Relaxed structures: R-3c Cr2O3(10-11) on Fm-3m YN(100)

2 cells of Cr2O3(10-11) on 4 of YN(100), with [1-210] along [001]; the film is strained by +2.6% and −1.1% in the plane and +0.7% along its normal. The learned potential PET-MAD placed the film on the substrate, for up to three pairs of terminations. DFT then relaxed up to 6 Å on each side of the interface, with the rest of the substrate held and the rest of the film rigid, and the same atoms of each slab alone.

The interface (36 Cr, 40 N, 54 O and 40 Y atoms), relaxed in r2SCAN+rVV10:
170
Lattice="3.4554 3.4554 0 -6.9108 6.9108 0 0 0 56" pbc="T T F"
Y -1.728 5.181 7.027
Y 1.728 5.181 7.027
Y -5.183 8.636 7.027
Y -1.728 8.636 7.027
N -0.005 3.452 7.064
N 3.451 3.452 7.064
N -3.46 6.907 7.064
N -0.005 6.907 7.064
N 1.723 1.727 9.391
Y -3.452 3.456 9.409
Y 0.003 3.456 9.409
N -1.733 5.182 9.391
N 1.723 5.182 9.391
Y -6.907 6.911 9.409
Y -3.452 6.911 9.409
N -1.733 8.638 9.391
N 0 0 11.862
Y -1.728 1.728 11.862
Y 1.728 1.728 11.862
N -3.455 3.455 11.862
N 0 3.455 11.862
Y -5.183 5.183 11.862
Y -1.728 5.183 11.862
N -3.455 6.911 11.862
Y 0 0 14.305
N -1.728 1.728 14.305
N 1.728 1.728 14.305
Y -3.455 3.455 14.305
Y 0 3.455 14.305
N -5.183 5.183 14.305
N -1.728 5.183 14.305
Y -3.455 6.911 14.305
N 0 0 16.748
Y -1.728 1.728 16.748
Y 1.728 1.728 16.748
N -3.455 3.455 16.748
N 0 3.455 16.748
Y -5.183 5.183 16.748
Y -1.728 5.183 16.748
N -3.455 6.911 16.748
Y 0 0 19.192
N -1.728 1.728 19.192
N 1.728 1.728 19.192
Y -3.455 3.455 19.192
Y 0 3.455 19.192
N -5.183 5.183 19.192
N -1.728 5.183 19.192
Y -3.455 6.911 19.192
N 0 0 21.635
Y -1.728 1.728 21.635
Y 1.728 1.728 21.635
N -3.455 3.455 21.635
N 0 3.455 21.635
Y -5.183 5.183 21.635
Y -1.728 5.183 21.635
N -3.455 6.911 21.635
Y 0 0 24.078
N -1.728 1.728 24.078
N 1.728 1.728 24.078
Y -3.455 3.455 24.078
Y 0 3.455 24.078
N -5.183 5.183 24.078
N -1.728 5.183 24.078
Y -3.455 6.911 24.078
N -6.895 6.901 26.398
Y 1.705 1.719 26.464
Y -1.763 1.783 26.521
N 0.03 3.489 26.526
Y -1.691 8.596 26.521
Y -1.724 5.166 26.596
N -3.442 6.904 26.584
N -0.025 6.903 26.55
Y 3.379 3.429 28.668
N -1.561 1.807 28.859
N -5.161 8.563 28.912
N -1.898 5.163 28.983
N -5.259 5.268 28.995
Y -3.405 6.875 28.959
Y 0.023 3.495 29.063
Y 0.014 6.864 29.228
O 0.113 5.023 30.639
O 0.041 0.127 30.758
Cr -5.393 8.126 30.847
Cr -1.474 1.713 30.991
Cr -2.125 8.968 30.978
O -1.282 7.261 31.12
O 0.305 2.532 31.199
Cr -1.555 5.33 31.43
O -3.736 8.326 31.658
O -2.077 3.465 31.813
O -3.413 5.847 32.141
O 1.894 4.313 32.672
Cr -3.766 4.079 32.767
Cr 1.364 2.547 32.893
O -5.607 7.402 33.029
O -0.594 5.629 33.154
Cr -3.706 7.393 33.403
Cr -2.037 2.374 33.579
O -1.877 8.07 33.84
O -0.172 2.889 33.956
O -2.661 4.093 34.415
O -4.337 9.178 34.389
Cr -5.986 6.386 34.691
Cr -0.835 4.649 34.781
O -4.03 6.494 35.129
O 1.116 4.796 35.194
Cr -4.182 4.493 35.539
Cr 1.03 2.738 35.557
O 0.427 0.921 35.977
O -1.301 6.105 35.977
O -0.705 3.439 36.348
O -2.432 8.622 36.348
Cr -1.375 1.752 36.799
Cr -3.103 6.935 36.799
O 2.043 3.078 37.178
O -3.14 4.806 37.178
Cr -1.107 4.775 37.598
Cr -6.29 6.503 37.598
O 0.646 5.492 38.007
O -4.537 7.219 38.007
O -0.127 1.527 38.429
O -1.855 6.71 38.429
Cr 1.626 2.244 38.838
Cr -3.557 3.971 38.838
O -1.526 3.943 39.258
O -3.253 9.126 39.258
Cr -1.56 1.811 39.636
Cr -3.288 6.994 39.636
O 1.223 3.581 40.088
O -3.96 5.308 40.088
O 0.092 6.098 40.459
O -5.091 7.825 40.459
Cr -0.579 4.411 40.91
Cr -5.762 6.139 40.91
O -0.616 2.282 41.288
O -2.343 7.465 41.288
Cr 1.417 2.251 41.709
Cr -3.766 3.978 41.709
O -2.013 4.695 42.118
O -3.74 9.878 42.118
O 0.669 4.186 42.539
O -4.514 5.913 42.539
Cr -1.033 1.447 42.949
Cr -2.761 6.63 42.949
O 0.971 1.406 43.315
O -0.757 6.589 43.315
Cr -0.769 4.596 43.779
Cr -5.952 6.324 43.779
O -1.445 2.878 44.184
O -3.173 8.061 44.184
O 2.572 3.638 44.624
O -2.611 5.366 44.624
Cr -3.257 3.606 44.875
Cr -4.984 8.79 44.875
O 0.188 5.121 45.413
O -4.995 6.848 45.413
Cr -1.288 1.637 45.936
Cr -3.016 6.82 45.936
O 0.502 2.154 46.076
O -1.225 7.337 46.076
O -1.845 3.52 46.849
O -3.573 8.703 46.849
Cr -0.356 4.596 47.193
Cr -5.539 6.324 47.193
O 1.472 4.098 47.516
O -3.711 5.826 47.516
Cr 1.634 2.254 47.632
Cr -3.549 3.981 47.632
O -0.647 5.919 48.401
O -5.83 7.647 48.401

The strained slab of R-3c Cr2O3(10-11) alone (36 Cr and 54 O atoms), relaxed in r2SCAN+rVV10:
90
Lattice="3.4554 3.4554 0 -6.9108 6.9108 0 0 0 32" pbc="T T F"
O 0.23 5.426 7.084
O -4.953 7.154 7.085
Cr -1.572 2.38 7.637
Cr -3.3 7.563 7.637
O 0.448 2.46 7.832
O -1.28 7.643 7.831
Cr 0.56 0.599 8.218
Cr -1.168 5.782 8.218
O -1.88 3.957 8.617
O -3.608 9.14 8.617
O 2.115 4.658 9.1
O -3.068 6.386 9.1
Cr 1.493 2.847 9.41
Cr -3.69 4.575 9.409
O -0.343 6.079 9.886
O -5.526 7.807 9.886
Cr -1.82 2.774 10.267
Cr -3.548 7.957 10.267
O 0.013 3.322 10.633
O -1.715 8.505 10.633
O 2.685 2.748 11.113
O -2.498 4.476 11.113
Cr -0.678 5.064 11.508
Cr -5.861 6.792 11.508
O 1.288 5.208 11.9
O -3.895 6.936 11.9
Cr 1.168 3.173 12.279
Cr -4.015 4.901 12.279
O 0.561 1.347 12.726
O -1.167 6.53 12.726
O -0.571 3.864 13.097
O -2.298 9.047 13.097
Cr -1.241 2.178 13.548
Cr -2.969 7.361 13.548
O 2.177 3.504 13.926
O -3.006 5.231 13.926
Cr -0.973 5.2 14.347
Cr -6.156 6.928 14.347
O 0.78 5.917 14.756
O -4.403 7.645 14.756
O 0.007 1.952 15.177
O -1.721 7.135 15.177
Cr 1.76 2.669 15.586
Cr -3.423 4.397 15.586
O -1.392 4.369 16.007
O -3.119 9.552 16.007
Cr -1.426 2.236 16.385
Cr -3.154 7.419 16.385
O 1.357 4.006 16.836
O -3.826 5.734 16.836
O 0.226 6.523 17.207
O -4.957 8.251 17.207
Cr -0.445 4.837 17.658
Cr -5.628 6.564 17.658
O -0.482 2.707 18.037
O -2.209 7.89 18.037
Cr 1.551 2.676 18.457
Cr -3.632 4.404 18.457
O 3.304 3.393 18.866
O -1.879 5.121 18.866
O 0.804 4.611 19.288
O -4.38 6.339 19.288
Cr -0.899 1.873 19.697
Cr -2.626 7.056 19.697
O 1.105 1.832 20.063
O -0.623 7.015 20.063
Cr -0.635 5.022 20.527
Cr -5.818 6.75 20.527
O -1.311 3.304 20.933
O -3.039 8.487 20.933
O 2.707 4.064 21.372
O -2.477 5.791 21.372
Cr 2.061 2.305 21.623
Cr -3.123 4.032 21.623
O 0.322 5.546 22.161
O -4.861 7.274 22.161
Cr -1.154 2.062 22.685
Cr -2.881 7.245 22.685
O 0.637 2.579 22.825
O -1.091 7.762 22.825
O -1.711 3.945 23.598
O -3.438 9.128 23.598
Cr -0.222 5.022 23.942
Cr -5.405 6.749 23.942
O 1.606 4.524 24.265
O -3.577 6.252 24.265
Cr 1.768 2.679 24.381
Cr -3.415 4.407 24.381
O -0.512 6.345 25.149
O -5.696 8.073 25.149
